Relaxed structures from a DFT study of these cases:
- bis(ethylcyclopentadienyl)ruthenium adsorbed on a full inhibitor layer of butanal (bound by butanal + H* → C4H9O*; 3.0 per nm²) on hydroxylated monoclinic ZrO2(-111), with 4.5 bridging OH per nm²
- the reaction [C4H8O]H* + Ru(EtCp)2 → [C4H8O]Ru(EtCp)* + EtCpH (Ru(EtCp)2 = bis(ethylcyclopentadienyl)ruthenium) at a full inhibitor layer of butanal (bound by butanal + H* → C4H9O*; 3.0 per nm²) on hydroxylated monoclinic ZrO2(-111), with 4.5 bridging OH per nm²
- the reaction O-H* + Ru(EtCp)2 → O-Ru(EtCp)* + EtCpH (Ru(EtCp)2 = bis(ethylcyclopentadienyl)ruthenium) at a full inhibitor layer of butanal (bound by butanal + H* → C4H9O*; 3.0 per nm²) on hydroxylated monoclinic ZrO2(-111), with 4.5 bridging OH per nm²
- bis(ethylcyclopentadienyl)ruthenium adsorbed on a full inhibitor layer of butanal (bound by butanal + H* → C4H9O*; 3.0 per nm²), less one molecule per cell, on hydroxylated monoclinic ZrO2(-111), with 4.5 bridging OH per nm²
- the reaction O-H* + Ru(EtCp)2 → O-Ru(EtCp)* + EtCpH (Ru(EtCp)2 = bis(ethylcyclopentadienyl)ruthenium) at a full inhibitor layer of butanal (bound by butanal + H* → C4H9O*; 3.0 per nm²), less one molecule per cell, on hydroxylated monoclinic ZrO2(-111), with 4.5 bridging OH per nm²
- the reaction [C4H8O]H* + Ru(EtCp)2 → [C4H8O]Ru(EtCp)* + EtCpH (Ru(EtCp)2 = bis(ethylcyclopentadienyl)ruthenium) at a full inhibitor layer of butanal (bound by butanal + H* → C4H9O*; 3.0 per nm²), less one molecule per cell, on hydroxylated monoclinic ZrO2(-111), with 4.5 bridging OH per nm²

They can include metastable forms and reference structures, such as a clean host or a free molecule. Learned potentials proposed many of the starting structures, and made any amorphous part.

A slab (C16H44O82Zr36), relaxed in r2SCAN+rVV10 with the first 45 atoms held:
178
Lattice="11.9703 0 0 -4.9808 11.1149 0 0 0 27.5" pbc="T T F"
H 0.136 2.003 6.001
H 6.455 5.707 6.001
H 0.808 9.414 6
H 7.439 2.711 6.131
H 1.79 6.416 6.131
H -3.862 10.115 6.135
O -0.314 2.757 6.399
O 6.005 6.461 6.4
O 0.357 10.167 6.4
O 7.946 3.331 6.665
O 2.297 7.037 6.664
O -3.355 10.739 6.665
O 10.665 0.424 7.316
O 5.014 4.129 7.315
O -0.636 7.834 7.316
O 4.149 0.677 7.63
O 8.146 0.699 7.563
Zr 9.684 2.355 7.648
O -1.501 4.382 7.631
O 2.496 4.404 7.561
Zr 4.033 6.059 7.648
O -3.155 8.109 7.562
O 4.819 8.087 7.63
Zr -1.617 9.764 7.647
Zr 3.741 2.632 8.046
Zr -1.91 6.337 8.046
Zr 4.411 10.042 8.046
Zr 6.226 0.108 8.101
Zr 0.575 3.813 8.1
Zr 6.894 7.518 8.101
O 1.751 2.014 8.175
O 8.07 5.719 8.178
O 2.42 9.424 8.178
Zr 0.501 0.4 8.405
Zr 6.821 4.106 8.405
Zr 1.17 7.811 8.405
O 5.89 2.14 8.743
O 0.24 5.845 8.743
O 6.559 9.55 8.743
O -0.659 2.231 9.026
O 5.661 5.936 9.027
O 0.01 9.641 9.027
O 8.57 3.07 9.241
O 2.919 6.775 9.241
O -2.731 10.48 9.241
O 3.792 3.025 9.989
O -1.846 6.731 9.978
O 4.474 10.434 9.985
O 6.674 0.185 10.308
O 1.038 3.884 10.316
O 7.345 7.602 10.304
O 0.249 0.322 10.541
O 6.559 4.022 10.538
O 0.914 7.722 10.543
Zr -0.082 5.73 10.844
Zr 5.539 2.041 10.868
Zr 6.224 9.444 10.852
O 4.239 0.461 11.034
O -1.396 4.167 11.037
O 4.914 7.876 11.035
Zr 0.404 9.742 11.148
Zr -0.26 2.332 11.157
Zr 6.048 6.033 11.153
Zr 8.62 3.546 11.251
Zr 2.97 7.248 11.264
Zr -2.682 10.959 11.271
O 9.759 1.734 11.432
O 4.102 5.438 11.443
O -1.552 9.146 11.437
Zr 8.423 0.168 11.568
Zr 2.79 3.854 11.611
Zr -2.881 7.582 11.559
O 8.129 5.576 11.847
O 1.8 1.855 11.913
O 2.478 9.275 11.866
O 7.31 1.991 12.054
O 1.658 5.692 12.09
O -4.002 9.41 12.077
O -1.13 6.6 12.417
O 4.509 2.89 12.464
O 5.216 10.33 12.454
O 0.498 10.254 13.147
O -0.165 2.824 13.184
O 6.145 6.554 13.16
O 8.981 3.657 13.442
O 3.327 7.38 13.478
O -2.348 11.068 13.506
O 8.106 0.074 13.67
O 2.463 3.767 13.739
O -3.209 7.47 13.669
O 6.549 3.91 14.042
Zr 7.857 5.469 13.98
Zr 2.202 9.198 14.01
Zr 1.536 1.772 14.074
O 0.904 7.613 14.192
O 0.253 0.174 14.315
Zr 7.705 2.086 14.318
Zr -1.08 7.008 14.343
Zr 2.085 5.794 14.361
Zr -3.569 9.455 14.365
Zr 5.229 10.75 14.394
Zr 4.575 3.323 14.465
O 5.753 1.484 14.625
Zr -1.272 3.639 14.674
O 0.119 5.207 14.696
Zr 5.066 7.315 14.708
O 6.431 8.891 14.727
Zr -0.575 11.014 14.708
O -1.481 8.991 14.791
O 9.756 1.632 14.877
O 4.147 5.335 14.874
O -2.358 5.482 15.103
O 3.969 9.226 15.144
O 3.292 1.755 15.197
O 6.726 6.187 15.734
O 1.125 10.045 15.69
O 0.384 2.547 15.755
O 7.739 2.691 16.307
O 2.209 6.507 16.312
H 5.942 4.64 16.377
H 7.218 6.701 16.384
H 0.967 9.447 16.427
O -3.417 9.726 16.443
O 5.628 3.728 16.575
H 3.914 8.258 16.782
H 6.458 10.913 16.761
O 4.291 7.365 16.911
O -1.404 10.794 16.904
H 3.073 0.505 16.987
H 9.889 2.752 17.021
O -1.351 3.399 16.956
H -1.675 8.804 16.998
H 9.994 0.787 17.101
H 5.668 1.204 17.148
C -0.033 2.747 17.051
C 6.748 3.027 17.202
C -2.314 9.668 17.227
H 3.669 5.496 17.34
C 3.167 6.468 17.272
C 10.921 0.389 17.528
H 0.589 3.515 17.533
C -0.113 1.525 17.947
C 6.192 1.797 17.9
H 7.152 3.744 17.938
H 0.975 8.068 17.923
H 0.906 1.139 18.047
H 3.478 2.377 17.97
H 2.455 9.006 18.107
H 7.06 1.202 18.201
H 5.027 9.721 18.373
H 7.639 8.381 18.538
C 2.624 6.909 18.626
C 1.846 8.219 18.572
H 4.149 3.827 18.68
C -2.624 9.666 18.71
C 5.593 10.596 18.701
H -2.814 7.529 18.761
H -0.401 1.892 18.94
C 3.986 2.765 18.859
H 1.967 6.112 18.991
H -3.204 10.557 18.975
C 5.3 2.029 19.117
C -3.388 8.403 19.093
H 6.493 10.233 19.199
H 3.46 6.987 19.33
H -1.679 9.714 19.262
H 9.974 0.015 19.443
H 5.074 1.045 19.54
H 3.312 2.663 19.713
H 5.866 2.564 19.889
C 1.391 8.695 19.944
H 0.838 9.634 19.875
H 0.741 7.955 20.419
C -3.652 8.305 20.588
H 2.245 8.859 20.606
H 7.759 7.401 20.837
H 7.741 9.162 20.944
H -2.715 8.285 21.151

A slab (C30H62O82RuZr36), relaxed in r2SCAN+rVV10 with the first 45 atoms held:
211
Lattice="11.9703 0 0 -4.9808 11.1149 0 0 0 32.5" pbc="T T F"
H 0.136 2.003 6.001
H 6.455 5.707 6.001
H 0.808 9.414 6
H 7.439 2.711 6.131
H 1.79 6.416 6.131
H -3.862 10.115 6.135
O -0.314 2.757 6.399
O 6.005 6.461 6.4
O 0.357 10.167 6.4
O 7.946 3.331 6.665
O 2.297 7.037 6.664
O -3.355 10.739 6.665
O 10.665 0.424 7.316
O 5.014 4.129 7.315
O -0.636 7.834 7.316
O 4.149 0.677 7.63
O 8.146 0.699 7.563
Zr 9.684 2.355 7.648
O -1.501 4.382 7.631
O 2.496 4.404 7.561
Zr 4.033 6.059 7.648
O -3.155 8.109 7.562
O 4.819 8.087 7.63
Zr -1.617 9.764 7.648
Zr 3.741 2.632 8.046
Zr -1.91 6.337 8.046
Zr 4.411 10.042 8.046
Zr 6.226 0.108 8.101
Zr 0.575 3.813 8.1
Zr 6.894 7.518 8.101
O 1.751 2.014 8.175
O 8.07 5.719 8.178
O 2.42 9.424 8.178
Zr 0.501 0.4 8.405
Zr 6.821 4.106 8.405
Zr 1.17 7.811 8.405
O 5.89 2.14 8.743
O 0.24 5.845 8.743
O 6.559 9.55 8.743
O -0.659 2.231 9.026
O 5.661 5.936 9.027
O 0.01 9.641 9.027
O 8.57 3.07 9.241
O 2.919 6.775 9.241
O -2.731 10.48 9.241
O 3.79 3.032 9.982
O -1.84 6.726 9.981
O 4.473 10.439 9.983
O 6.669 0.187 10.305
O 1.037 3.897 10.322
O 7.352 7.594 10.302
O 0.248 0.322 10.546
O 6.56 4.021 10.536
O 0.915 7.721 10.542
Zr -0.078 5.73 10.847
Zr 5.537 2.041 10.862
Zr 6.223 9.448 10.853
O 4.233 0.461 11.033
O -1.395 4.164 11.032
O 4.922 7.878 11.03
Zr 6.058 6.025 11.142
Zr 0.401 9.739 11.143
Zr -0.269 2.345 11.181
Zr 8.624 3.543 11.264
Zr 2.975 7.26 11.258
Zr -2.685 10.954 11.266
O 9.76 1.735 11.447
O 4.103 5.448 11.438
O -1.554 9.135 11.433
Zr 8.418 0.173 11.567
Zr 2.788 3.87 11.603
Zr -2.879 7.564 11.562
O 8.144 5.56 11.848
O 1.785 1.865 11.903
O 2.48 9.285 11.859
O 7.306 1.999 12.052
O 1.663 5.709 12.111
O -4 9.392 12.077
O 4.495 2.899 12.436
O -1.126 6.573 12.43
O 5.208 10.333 12.45
O 6.172 6.531 13.142
O 0.497 10.239 13.137
O -0.197 2.856 13.229
O 8.984 3.653 13.496
O 3.346 7.408 13.45
O -2.346 11.048 13.485
O 8.102 0.094 13.665
O 2.464 3.787 13.73
O -3.2 7.439 13.678
Zr 1.53 1.772 14.043
Zr 7.881 5.443 13.995
Zr 2.212 9.21 14.01
O 6.526 3.917 14.054
O 0.906 7.619 14.156
O 0.256 0.163 14.278
Zr 7.676 2.1 14.331
Zr -3.573 9.435 14.339
Zr 4.534 3.321 14.433
Zr 2.104 5.843 14.362
Zr -1.065 6.987 14.353
Zr 5.23 10.78 14.39
O 5.708 1.479 14.54
Zr 5.085 7.309 14.649
O 6.434 8.885 14.693
Zr -0.586 11.003 14.678
Zr -1.254 3.594 14.845
O 0.18 5.237 14.828
O -1.482 8.965 14.797
O 9.722 1.65 14.934
O 4.121 5.357 14.883
O 3.984 9.272 15.128
O 3.271 1.746 15.182
O -2.332 5.455 15.17
O 0.43 2.489 15.704
O 6.736 6.155 15.718
O 1.114 10.055 15.668
O 7.496 2.624 16.328
O 2.389 6.894 16.268
H 5.76 4.561 16.402
H 7.18 6.722 16.358
H 0.987 9.424 16.383
O -3.461 9.673 16.428
O 5.391 3.662 16.546
H 4.257 8.438 16.615
H 6.449 10.696 16.655
O 4.565 7.525 16.844
H 2.991 0.49 16.91
H 10.142 0.8 16.912
O -1.473 10.782 16.873
H 5.176 1.187 16.955
H 0.914 5.081 17.039
H -1.709 8.801 16.997
C 0.196 2.597 17.074
C 6.454 2.86 17.17
O -0.963 3.395 17.172
C -2.361 9.657 17.211
C 3.327 6.819 17.253
C 10.972 0.265 17.382
H 3.687 5.793 17.425
H -0.784 7.075 17.399
H 1.061 3.109 17.525
H 8.385 4.47 17.636
H 1.063 0.778 17.677
C 5.831 1.591 17.718
H 6.643 0.868 17.832
C 0.09 1.262 17.791
H 2.747 9.498 17.795
H 6.765 3.494 18.01
C 0.625 5.456 18.004
H 3.206 2.399 18.127
H 1.236 8.637 18.052
H 9.376 2.121 18.178
C -0.315 6.494 18.177
H 5.015 9.616 18.209
H 7.467 8.602 18.49
C 2.229 8.815 18.478
C 5.471 10.545 18.55
C 8.747 4.143 18.599
C 2.952 7.482 18.585
H -3.104 7.586 18.723
C -2.669 9.68 18.7
H 4.141 3.696 18.841
H -0.002 1.516 18.851
C 5.068 1.732 19.029
C 3.853 2.652 18.973
C 8.953 2.693 18.997
Ru -1.118 4.609 19.013
H -3.141 10.625 18.983
H 3.891 7.615 19.135
C -3.577 8.515 19.063
H 4.722 11.09 19.126
H 2.347 6.802 19.179
H -1.72 9.618 19.247
H 6.279 10.27 19.232
H 4.736 0.731 19.326
H 8.019 2.2 19.312
C 1.02 4.943 19.279
H 1.769 4.188 19.463
C -0.532 6.62 19.583
C 8.854 4.957 19.742
H 5.747 2.077 19.82
C 2.073 9.47 19.844
H 1.575 10.439 19.778
H 3.266 2.566 19.891
H 8.517 5.974 19.858
H -1.204 7.32 20.057
C 9.901 2.93 20.159
C 0.312 5.683 20.275
H 3.049 9.623 20.313
H 11.061 1.141 20.471
H 1.485 8.833 20.513
C 8.087 8.453 20.554
C 9.593 4.202 20.706
H 7.379 7.658 20.797
H 7.648 9.394 20.895
C 10.496 1.875 21.043
H -2.978 8.29 21.148
H 8.693 0.665 21.187
H -0.764 2.349 21.729
H 9.883 4.541 21.691
C 9.414 1.147 21.849
C 0.53 5.588 21.755
H 1.596 5.766 21.94
H 0.341 4.564 22.089
H -0.035 7.608 22.303
H -1.36 6.455 22.412
H 9.851 0.375 22.486
H 8.865 1.846 22.484
C -0.288 6.58 22.572
H -0.092 6.456 23.637

A slab (C23H52O82RuZr36), relaxed in r2SCAN+rVV10 with the first 45 atoms held:
194
Lattice="11.9703 0 0 -4.9808 11.1149 0 0 0 32.5" pbc="T T F"
H 0.136 2.003 6.001
H 6.455 5.707 6.001
H 0.808 9.414 6
H 7.439 2.711 6.131
H 1.79 6.416 6.131
H -3.862 10.115 6.135
O -0.314 2.757 6.399
O 6.005 6.461 6.4
O 0.357 10.167 6.4
O 7.946 3.331 6.665
O 2.297 7.037 6.664
O -3.355 10.739 6.665
O 10.665 0.424 7.316
O 5.014 4.129 7.315
O -0.636 7.834 7.316
O 4.149 0.677 7.63
O 8.146 0.699 7.563
Zr 9.684 2.355 7.648
O -1.501 4.382 7.631
O 2.496 4.404 7.561
Zr 4.033 6.059 7.648
O -3.155 8.109 7.562
O 4.819 8.087 7.63
Zr -1.617 9.764 7.648
Zr 3.741 2.632 8.046
Zr -1.91 6.337 8.046
Zr 4.411 10.042 8.046
Zr 6.226 0.108 8.101
Zr 0.575 3.813 8.1
Zr 6.894 7.518 8.101
O 1.751 2.014 8.175
O 8.07 5.719 8.178
O 2.42 9.424 8.178
Zr 0.501 0.4 8.405
Zr 6.821 4.106 8.405
Zr 1.17 7.811 8.405
O 5.89 2.14 8.743
O 0.24 5.845 8.743
O 6.559 9.55 8.743
O -0.659 2.231 9.026
O 5.661 5.936 9.027
O 0.01 9.641 9.027
O 8.57 3.07 9.241
O 2.919 6.775 9.241
O -2.731 10.48 9.241
O 3.797 3.032 9.98
O -1.853 6.733 9.986
O 4.48 10.436 9.984
O 6.676 0.187 10.306
O 1.032 3.887 10.313
O 7.35 7.603 10.308
O 0.249 0.312 10.544
O 6.563 4.027 10.537
O 0.91 7.723 10.54
Zr 5.538 2.042 10.865
Zr -0.096 5.737 10.851
Zr 6.234 9.439 10.855
O 4.241 0.457 11.035
O -1.397 4.167 11.041
O 4.915 7.876 11.029
Zr -0.254 2.324 11.148
Zr 0.406 9.74 11.141
Zr 6.048 6.037 11.152
Zr 8.622 3.553 11.252
Zr 2.97 7.254 11.258
Zr -2.68 10.947 11.277
O 9.761 1.737 11.438
O 4.102 5.444 11.446
O -1.549 9.139 11.441
Zr 8.427 0.168 11.564
Zr 2.786 3.86 11.594
Zr -2.882 7.582 11.589
O 1.819 1.847 11.892
O 8.121 5.585 11.859
O 2.48 9.278 11.854
O 7.315 1.997 12.048
O 1.652 5.704 12.079
O -4 9.397 12.103
O 4.501 2.891 12.441
O -1.147 6.598 12.447
O 5.212 10.31 12.454
O 0.495 10.234 13.143
O -0.142 2.799 13.16
O 6.148 6.579 13.166
O 8.979 3.696 13.453
O 3.313 7.387 13.47
O -2.334 11.05 13.518
O 8.099 0.068 13.662
O 2.462 3.786 13.708
O -3.192 7.462 13.729
O 6.528 3.931 13.986
Zr 7.831 5.471 13.987
Zr 2.207 9.202 14.002
Zr 1.551 1.777 14.057
O 0.879 7.631 14.179
O 0.251 0.179 14.284
Zr 7.7 2.096 14.297
Zr 2.057 5.806 14.338
Zr 4.56 3.351 14.435
Zr -1.081 7.015 14.386
Zr -3.562 9.482 14.445
Zr 5.237 10.741 14.387
O 5.752 1.499 14.584
O 0.088 5.228 14.646
Zr -1.256 3.565 14.666
Zr 5.05 7.322 14.714
Zr -0.554 11.031 14.688
O 9.756 1.619 14.833
O 6.454 8.892 14.793
O 4.122 5.359 14.861
O -1.495 8.986 14.91
O 3.979 9.214 15.134
O 3.313 1.793 15.161
O -2.407 5.44 15.264
O 0.513 2.609 15.705
O 6.687 6.162 15.731
O 1.153 10.071 15.674
O 7.661 2.758 16.238
H 5.866 4.675 16.337
O 2.183 6.548 16.293
H 7.215 6.601 16.407
H 1.003 9.508 16.438
H 11.1 0.768 16.499
O 5.551 3.762 16.536
O -3.404 10.018 16.501
H 3.232 0.76 16.819
O -1.148 3.604 16.773
O -1.317 10.999 16.849
O 4.289 7.336 16.924
H 3.939 8.244 16.85
C 0.139 3.039 16.982
H 5.576 1.26 17.135
C 6.685 3.066 17.148
H -1.744 9.091 17.22
H 0.821 3.839 17.319
H 3.614 5.472 17.297
C 3.137 6.458 17.254
C -2.317 10.016 17.314
Ru -2.222 5.209 17.404
H -3.417 7.829 17.545
C 11.139 0.756 17.59
H 9.091 0.074 17.8
C 6.145 1.84 17.86
H 9.276 1.822 17.857
H 7.09 3.784 17.877
H 1.154 8.241 17.876
H 6.602 10.915 17.861
H 1.139 1.54 18.048
C 0.109 1.898 17.981
H 7.012 1.229 18.122
H 3.466 2.597 18.073
C -2.983 7.039 18.141
C 9.736 0.882 18.161
H -0.779 7.527 18.157
H 2.67 9.016 18.308
C -1.586 6.876 18.459
C 2.603 6.872 18.62
C 1.952 8.249 18.626
H 7.225 5.777 18.671
C 8.29 5.956 18.742
H 4.283 3.977 18.771
C -2.542 10.371 18.796
H 2.441 0.346 18.877
C 4.048 2.926 18.939
H 1.864 6.118 18.915
H 7.623 9.159 18.86
H -0.152 2.307 18.966
C 5.314 2.091 19.118
H 9.752 0.83 19.255
C -1.451 5.711 19.295
H 3.419 6.83 19.349
H -1.632 10.045 19.313
H 5.037 1.11 19.52
C 9.231 5.119 19.457
C -3.774 9.808 19.524
H 8.196 3.281 19.73
H -0.525 5.318 19.69
H 3.411 2.858 19.824
H -4.447 10.632 19.773
H 5.943 2.56 19.885
C 1.385 8.638 19.985
H 0.928 9.629 19.955
C 8.901 3.915 20.275
H 0.622 7.927 20.311
H 9.806 3.317 20.411
H -2.759 8.218 20.602
H 2.169 8.655 20.745
C -3.417 9.065 20.807
H 7.661 8.683 21.307
H 7.388 4.873 21.504
H -2.9 9.727 21.507
C 8.307 4.297 21.632
H 8.07 3.408 22.219
H 9.006 4.91 22.205

A slab (C26H54O81RuZr36), relaxed in r2SCAN+rVV10 with the first 45 atoms held:
198
Lattice="11.9703 0 0 -4.9808 11.1149 0 0 0 32.5" pbc="T T F"
H 0.136 2.003 6.001
H 6.455 5.707 6.001
H 0.808 9.414 6
H 7.439 2.711 6.131
H 1.79 6.416 6.131
H -3.862 10.115 6.135
O -0.314 2.757 6.399
O 6.005 6.461 6.4
O 0.357 10.167 6.4
O 7.946 3.331 6.665
O 2.297 7.037 6.664
O -3.355 10.739 6.665
O 10.665 0.424 7.316
O 5.014 4.129 7.315
O -0.636 7.834 7.316
O 4.149 0.677 7.63
O 8.146 0.699 7.563
Zr 9.684 2.355 7.648
O -1.501 4.382 7.631
O 2.496 4.404 7.561
Zr 4.033 6.059 7.648
O -3.155 8.109 7.562
O 4.819 8.087 7.63
Zr -1.617 9.764 7.648
Zr 3.741 2.632 8.046
Zr -1.91 6.337 8.046
Zr 4.411 10.042 8.046
Zr 6.226 0.108 8.101
Zr 0.575 3.813 8.1
Zr 6.894 7.518 8.101
O 1.751 2.014 8.175
O 8.07 5.719 8.178
O 2.42 9.424 8.178
Zr 0.501 0.4 8.405
Zr 6.821 4.106 8.405
Zr 1.17 7.811 8.405
O 5.89 2.14 8.743
O 0.24 5.845 8.743
O 6.559 9.55 8.743
O -0.659 2.231 9.026
O 5.661 5.936 9.027
O 0.01 9.641 9.027
O 8.57 3.07 9.241
O 2.919 6.775 9.241
O -2.731 10.48 9.241
O 3.792 3.022 9.985
O -1.85 6.728 9.98
O 4.471 10.426 9.992
O 6.676 0.181 10.309
O 1.036 3.883 10.309
O 7.344 7.6 10.309
O 0.248 0.316 10.537
O 6.561 4.021 10.54
O 0.918 7.727 10.544
Zr -0.085 5.729 10.842
Zr 5.544 2.037 10.867
Zr 6.221 9.444 10.859
O 4.239 0.46 11.042
O -1.395 4.168 11.044
Zr -0.26 2.325 11.134
O 4.915 7.88 11.053
Zr 6.052 6.03 11.156
Zr 0.403 9.746 11.152
Zr 8.617 3.538 11.258
Zr 2.968 7.248 11.266
Zr -2.682 10.953 11.271
O 9.757 1.732 11.416
O 4.1 5.441 11.433
O -1.556 9.145 11.427
Zr 8.427 0.171 11.583
Zr 2.79 3.857 11.601
Zr -2.881 7.58 11.568
O 1.791 1.852 11.905
O 8.138 5.567 11.856
O 2.481 9.279 11.881
O 7.308 1.981 12.058
O 1.654 5.694 12.082
O -4.004 9.405 12.087
O 4.51 2.893 12.448
O -1.113 6.626 12.416
O 5.241 10.363 12.474
O -0.195 2.795 13.161
O 6.15 6.541 13.157
O 0.491 10.238 13.16
O 8.977 3.625 13.447
O 3.3 7.374 13.484
O -2.364 11.058 13.508
O 8.125 0.087 13.696
O 2.458 3.754 13.717
O -3.208 7.445 13.685
O 6.551 3.897 14.048
Zr 7.862 5.45 13.987
Zr 2.196 9.2 14.021
Zr 1.548 1.769 14.07
Zr -1.082 6.987 14.349
O 0.918 7.613 14.318
Zr 7.695 2.083 14.361
Zr 4.563 3.31 14.446
Zr 2.078 5.775 14.371
Zr -3.568 9.441 14.382
Zr 5.234 10.744 14.427
O 0.264 0.183 14.453
O 5.737 1.466 14.601
O 0.099 5.21 14.617
Zr -1.243 3.585 14.651
Zr 5.057 7.314 14.694
O 6.419 8.887 14.698
Zr -0.591 11.001 14.729
O 4.148 5.329 14.807
O -1.473 8.988 14.756
O 9.77 1.646 14.984
O -2.348 5.431 15.129
O 3.967 9.208 15.135
O 3.29 1.742 15.202
O 0.45 2.728 15.662
O 6.711 6.18 15.728
O 1.122 10.047 15.728
O 7.605 2.644 16.336
H 5.9 4.674 16.316
O 2.177 6.227 16.409
H 7.191 6.674 16.403
H 0.878 9.374 16.372
O 5.543 3.78 16.535
O -3.422 9.511 16.459
H 0.511 2.676 16.627
O 4.23 7.24 16.863
H 3.773 8.099 16.867
H -1.644 8.623 16.929
O -1.429 10.623 16.922
H 0.424 0.673 17.137
H 9.782 3.377 17.089
H 3.844 5.28 17.137
H 5.628 1.175 17.169
C 6.622 3.049 17.196
C 3.245 6.187 17.247
C -2.3 9.455 17.218
H 3.093 0.297 17.251
H 0.033 5.064 17.272
H 5.814 10.018 17.322
H 9.873 0.432 17.412
H -3.05 6.832 17.596
C 5.952 1.897 17.922
H 2.464 2.287 17.896
H 7.048 3.766 17.92
C 5.105 10.6 17.923
C 10.269 3.791 17.966
H 4.171 10.037 17.976
C 0.633 1.001 18.144
C -0.573 4.665 18.077
H 7.786 0.915 18.413
H 5.06 2.281 18.431
H 1 7.405 18.52
H 2.379 8.484 18.547
H 7.406 8.653 18.511
C 1.731 1.832 18.551
C 2.878 6.384 18.707
C 8.697 6.935 18.663
C -2.57 9.389 18.716
H 0.929 10.39 18.796
C 6.864 1.21 18.921
H 7.896 6.23 18.9
H 2.39 5.459 19.036
C 1.971 7.571 18.998
C -3.652 8.361 19.039
Ru -0.148 2.789 19.118
H -2.874 10.369 19.083
H -2.38 6.606 19.198
H -1.63 9.13 19.216
C -0.107 0.618 19.305
C 9.781 3.525 19.279
H 3.81 6.47 19.278
C 5.67 10.851 19.317
H 8.941 2.891 19.51
C -0.378 4.926 19.469
C 6.205 -0.001 19.559
H 7.144 1.923 19.707
H 5.926 9.893 19.782
H 0.382 5.56 19.892
H 9.884 0.191 19.954
C 1.679 1.951 19.975
H 5.298 0.283 20.102
H 8.095 8.409 20.11
C -1.374 4.227 20.22
H 1.896 10.617 20.261
C 0.552 1.203 20.437
C 1.802 7.793 20.497
H 2.373 2.503 20.591
H 1.023 8.523 20.718
H 2.734 8.15 20.944
H 1.542 6.863 21.009
H 0.25 1.092 21.468
C -1.571 4.302 21.701
H 8.571 3.145 21.881
H -2.077 5.247 21.935
H 10.047 2.189 22.015
H -0.592 4.354 22.186
C 9.59 3.146 22.274
H 9.524 3.214 23.36
